Relaxed surfaces of CaPdIn5 (P4/mmm)

Miller indices refer to the conventional cell with roughly a = 4.8 Å, c = 7.6 Å. A slab's termination, or an adsorbate's site, needn't be the most stable one. Unless it was free, the lattice is the bulk crystal's, which may come from another functional.

A (112) slab (3 Ca, 15 In and 3 Pd atoms), relaxed in RPBE:
21
Lattice="6.848 0 0 0 10.2985 0 0 0 20.6426" pbc="T T F"
In 1.626 2.713 7.395
In 5.222 2.713 7.395
Ca 0 5.732 7.635
In 3.424 5.755 7.642
In 1.742 8.704 7.843
In 5.106 8.704 7.843
Pd 3.424 0.697 8.061
In 1.719 0.512 10.229
In 5.129 0.512 10.229
In 0 3.468 10.321
Ca 3.424 3.468 10.321
Pd 0 8.617 10.321
In 1.719 6.424 10.414
In 5.129 6.424 10.414
Pd 3.424 6.239 12.581
In 1.742 8.53 12.799
In 5.106 8.53 12.799
Ca 0 1.204 13.008
In 3.424 1.181 13.001
In 1.626 4.223 13.248
In 5.222 4.223 13.248

A (112) slab with H added as an adsorbate (3 Ca, 1 H, 15 In and 3 Pd atoms), relaxed in RPBE with the first 12 atoms held:
22
Lattice="6.848 0 0 0 10.2985 0 0 0 20.6426" pbc="T T F"
In 1.626 2.713 6.145
In 5.222 2.713 6.145
Ca 0 5.732 6.385
In 3.424 5.755 6.392
In 1.742 8.704 6.593
In 5.106 8.704 6.593
Pd 3.424 0.697 6.811
In 1.719 0.512 8.979
In 5.129 0.512 8.979
In 0 3.468 9.071
Ca 3.424 3.468 9.071
Pd 0 8.617 9.071
In 5.131 6.418 9.182
In 1.783 6.467 9.201
Pd 3.479 6.27 11.455
In 5.117 8.584 11.547
In 1.719 8.526 11.646
In 3.363 1.222 11.776
Ca 6.812 1.239 11.769
In 1.558 4.265 11.921
In 5.187 4.104 12.104
H 4.421 5.997 12.828

A (112) slab with H added as an adsorbate (3 Ca, 1 H, 15 In and 3 Pd atoms), relaxed in RPBE with the first 12 atoms held:
22
Lattice="6.848 0 0 0 10.2985 0 0 0 20.6426" pbc="T T F"
In 1.626 2.713 6.145
In 5.222 2.713 6.145
Ca 0 5.732 6.385
In 3.424 5.755 6.392
In 1.742 8.704 6.593
In 5.106 8.704 6.593
Pd 3.424 0.697 6.811
In 1.719 0.512 8.979
In 5.129 0.512 8.979
In 0 3.468 9.071
Ca 3.424 3.468 9.071
Pd 0 8.617 9.071
In 1.751 6.436 9.211
In 5.097 6.436 9.211
Pd 3.424 6.279 11.498
In 1.736 8.555 11.593
In 5.112 8.555 11.593
Ca 0 1.245 11.777
In 3.424 1.239 11.775
In 1.605 4.243 12.011
In 5.243 4.243 12.011
H 3.424 6.147 13.124

A (112) slab (5 Ca, 25 In and 5 Pd atoms), relaxed in r2SCAN:
35
Lattice="6.6567 0 0 0 10.0359 0 0 0 25.4647" pbc="T T F"
In 1.575 2.686 7.373
In 5.082 2.686 7.373
Ca 0 5.638 7.646
In 3.328 5.756 7.675
In 1.636 8.52 7.813
In 5.02 8.52 7.813
Pd 3.328 0.689 8.015
In 1.608 0.583 10.062
In 5.049 0.583 10.062
Ca 3.328 3.385 10.163
In 0 3.478 10.225
In 1.723 6.267 10.393
In 4.934 6.267 10.393
Pd 0 8.401 10.35
In 1.663 8.414 12.564
In 4.993 8.414 12.564
Ca 0 1.205 12.732
In 3.328 1.205 12.732
Pd 3.328 6.223 12.732
In 1.663 4.032 12.901
In 4.993 4.032 12.901
Pd 0 4.045 15.114
In 1.723 6.179 15.072
In 4.934 6.179 15.072
In 0 8.968 15.24
Ca 3.328 9.061 15.302
In 1.608 1.827 15.402
In 5.049 1.827 15.402
Pd 3.328 1.721 17.45
In 1.636 3.927 17.651
In 5.02 3.927 17.651
In 3.328 6.69 17.79
Ca 0 6.808 17.819
In 1.575 9.76 18.092
In 5.082 9.76 18.092

A (001) slab (2 Ca, 10 In and 2 Pd atoms), relaxed in r2SCAN with the first 5 atoms held:
14
Lattice="4.707 0 0 0 4.707 0 0 0 27.8004" pbc="T T F"
Ca 0 0 12.78
In 2.353 2.353 12.78
In 2.353 0 15.02
In 0 2.353 15.02
Pd 0 0 16.535
In 2.353 0 7.419
In 0 2.353 7.419
Pd 0 0 9.068
In 2.353 0 10.503
In 0 2.353 10.503
In 2.353 0 18.047
In 0 2.353 18.047
In 2.353 2.353 20.137
Ca 0 0 20.358

A (100) slab (3 Ca, 15 In and 3 Pd atoms), relaxed in r2SCAN with the first 7 atoms held:
21
Lattice="4.707 0 0 0 7.5105 0 0 0 26.7875" pbc="T T F"
Ca 0 0 12.217
In 2.353 2.241 12.217
Pd 0 3.755 12.217
In 2.353 5.27 12.217
In 2.353 0 14.57
In 0 2.241 14.57
In 0 5.27 14.57
Ca 0 0 7.385
In 2.353 2.285 7.442
In 2.353 5.226 7.442
Pd 0 3.755 7.686
In 2.353 0 9.777
In 0 2.218 9.875
In 0 5.293 9.875
Ca 0 0 16.887
Pd 0 3.755 16.889
In 2.353 2.256 17.003
In 2.353 5.254 17.003
In 2.353 0 19.339
In 0 2.254 19.392
In 0 5.257 19.392

A (102) slab (8 Ca, 40 In and 8 Pd atoms), relaxed in r2SCAN:
56
Lattice="9.414 0 0 0 12.0428 0 0 0 26.762" pbc="T T F"
In 2.353 10.421 7.561
In 2.353 1.346 8.116
In 7.06 1.316 8.2
In 4.71 5.102 8.525
In 9.411 5.102 8.525
Ca 0.095 8.353 8.799
Ca 4.612 8.353 8.799
In 4.726 11.613 9.148
In 9.395 11.613 9.148
Pd 4.717 2.437 9.191
Pd 9.404 2.437 9.191
In 2.353 3.453 10.18
In 7.06 3.543 10.169
In 2.353 6.539 10.396
In 7.06 6.657 10.35
In 7.06 9.886 10.489
In 2.353 9.814 10.657
In 0.039 1.383 11.65
In 4.668 1.383 11.65
Ca 4.709 4.71 11.975
Ca 9.412 4.71 11.975
Pd 4.718 10.668 11.958
Pd 9.403 10.668 11.958
In 0.004 7.95 12.112
In 4.703 7.95 12.112
In 2.353 11.504 13.133
In 7.06 11.491 13.126
In 7.06 2.795 13.311
In 2.353 2.893 13.451
In 2.353 6.24 13.636
In 7.06 6.227 13.629
In 4.711 9.781 14.65
In 9.41 9.781 14.65
Ca 0.002 0.978 14.787
Ca 4.705 0.978 14.787
Pd 0.011 7.063 14.804
Pd 4.696 7.063 14.804
In 4.746 4.305 15.112
In 9.375 4.305 15.112
In 7.06 7.917 16.105
In 2.353 7.845 16.273
In 2.353 11.074 16.412
In 7.06 11.192 16.366
In 2.353 2.145 16.593
In 7.06 2.235 16.582
Pd 0.01 3.251 17.571
Pd 4.697 3.251 17.571
In 0.019 6.118 17.613
In 4.688 6.118 17.613
Ca 4.802 9.378 17.963
Ca 9.319 9.378 17.963
In 0.003 0.587 18.237
In 4.704 0.587 18.237
In 7.06 4.342 18.646
In 2.353 4.372 18.562
In 7.06 7.31 19.201

A (113) slab (12 Ca, 60 In and 12 Pd atoms), relaxed in r2SCAN:
84
Lattice="6.6567 0 0 0 24.9886 0 0 0 27.0242" pbc="T T F"
Ca 3.328 22.444 7.545
In 0 22.765 7.563
In 1.726 0.233 8.238
In 4.93 0.233 8.238
In 1.632 12.701 8.3
In 5.025 12.701 8.3
In 1.744 4.4 8.512
In 4.913 4.4 8.512
In 1.55 16.888 8.516
In 5.106 16.888 8.516
Pd 0 2.35 8.796
Pd 3.328 14.857 8.847
Ca 0 19.749 9.266
Ca 3.328 7.18 9.386
In 3.328 19.706 9.429
In 0 7.329 9.453
In 1.726 9.957 10.058
In 4.93 9.957 10.058
In 1.607 22.46 10.283
In 5.05 22.46 10.283
Pd 0 12.065 10.625
Pd 3.328 24.577 10.697
In 1.705 1.819 10.793
In 4.952 1.819 10.793
In 1.605 14.317 10.851
In 5.052 14.317 10.851
Ca 0 4.542 11.429
Ca 3.328 17 11.372
In 3.328 4.565 11.475
In 0 17.121 11.509
In 1.607 7.274 12.23
In 5.05 7.274 12.23
In 1.712 19.766 12.206
In 4.944 19.766 12.206
Pd 3.328 9.375 12.504
Pd 0 21.901 12.561
In 1.659 11.531 12.747
In 4.997 11.531 12.747
In 1.639 24.114 12.824
In 5.017 24.114 12.824
In 0 1.908 13.522
Ca 3.328 1.882 13.486
Ca 0 14.322 13.538
In 3.328 14.295 13.502
In 1.689 17.078 14.2
In 4.968 17.078 14.2
In 1.669 4.673 14.277
In 4.988 4.673 14.277
Pd 0 6.829 14.52
Pd 3.328 19.292 14.464
In 1.721 8.93 14.795
In 4.935 8.93 14.795
In 1.616 21.426 14.818
In 5.041 21.426 14.818
In 0 11.639 15.549
In 3.328 24.071 15.515
Ca 3.328 11.661 15.595
Ca 0 24.193 15.652
In 1.723 1.886 16.173
In 4.933 1.886 16.173
In 1.623 14.384 16.231
In 5.033 14.384 16.231
Pd 0 16.615 16.327
Pd 3.328 4.138 16.399
In 1.721 18.732 16.742
In 4.935 18.732 16.742
In 1.602 6.246 16.966
In 5.055 6.246 16.966
In 3.328 8.874 17.572
Ca 0 9.023 17.638
In 0 21.487 17.595
Ca 3.328 21.444 17.758
Pd 0 1.346 18.177
Pd 3.328 13.854 18.228
In 1.584 11.803 18.512
In 5.072 11.803 18.512
In 1.778 24.305 18.509
In 4.879 24.305 18.509
In 1.697 3.503 18.725
In 4.96 3.503 18.725
In 1.602 15.97 18.786
In 5.055 15.97 18.786
In 3.328 18.427 19.461
Ca 0 18.749 19.479
